Computed properties of Ta4ZrNbW2Co4 (Amm2)

This crystal was derived from Ta2NbWCo2 (Fmm2; itself a constructed crystal) by replacing 50% of the Nb by Zr in an ordered pattern.

Structure relaxed by r2SCAN in our DFT code. Relaxed separately: the hybrid HSE06 (our DFT code), PBEsol (our DFT code) and the machine-learned potential MACE-MPA-0.

Computing times, on virtual CPUs of a shared AMD EPYC server
Method | k-points | One run
r2SCAN (our DFT code) | 7×6×6 | 2.8 min on 1 CPU
PBEsol (our DFT code) | 7×6×6 | 88 s on 1 CPU
LAK (VASP) | 7×6×6 | not given
HSE06 (our DFT code) | 7×6×6 | 3.2 min on 8 CPUs
MACE-MPA-0 | n/a | under 1 s on 1 CPU
PBEsol+DMFT (w2dynamics) | 8×6×6 | not given
One run is the wall time to compute the 12-atom cell from scratch, at fixed geometry with those k-points, plus any analysis of its bands, orbitals and charges, which differs between methods. DMFT's k-points and times are for primitive cells, which can have fewer atoms, and one run covers its bands and all the iterations of its loop.

The properties listed below are for a state with no moment on Co. HSE06 tends to make a metal's bands too wide and its moments too large, so a GGA is often nearer to measurement. The density of states is a broadened average over interpolated bands, and can be 20% or more from the value at the Fermi level itself.

The crystal is orthorhombic (Amm2). Its primitive cell in fractional coordinates:
a, b, c = 4.96, 6.074, 6.074 Å; α, β, γ = 88.84°, 90°, 90°
Co 0.2484 0.9992 0.4961
Co 0.7516 0.5039 0.0008
Co 0.7516 0.9992 0.4961
Co 0.2484 0.5039 0.0008
Zr 0.5 0.159 0.841
Nb 0 0.657 0.343
Ta 0.5 0.6608 0.6591
Ta 0 0.1631 0.1624
Ta 0.5 0.3409 0.3392
Ta 0 0.8376 0.8369
W 0.5 0.8291 0.1709
W 0 0.3432 0.6568

Formation energy (eV/atom): r2SCAN gives −0.074, HSE06 gives 0.077, PBEsol gives −0.175, MACE-MPA-0 gives −0.172
Volume per atom (Å³): r2SCAN gives 15.25, HSE06 gives 15.15, PBEsol gives 14.99, MACE-MPA-0 gives 15.50
Bulk modulus (GPa): PBEsol gives 237, MACE-MPA-0 gives 237
Density of states within 0.4 eV of E_F (states/eV per atom): r2SCAN gives 0.88, HSE06 gives 0.64, PBEsol gives 0.94
Shear modulus (GPa): PBEsol gives 83, MACE-MPA-0 gives 71
Debye temperature from elasticity (K): PBEsol gives 330, MACE-MPA-0 gives 310

It has no band gap in r2SCAN. It has none in HSE06 either. Dynamical mean-field theory (PBEsol+DMFT in w2dynamics; U = 7.3 eV and J = 0.88 eV on Co d; U = 3 eV and J = 0.48 eV on Nb d) describes the paramagnet at 600 K. Such results depend on U and J. The paramagnet is a Fermi liquid. It has a mass enhancement of 1.1 and no large unscreened d moment.

At 0 K, r2SCAN finds no imaginary vibration at the zone centre.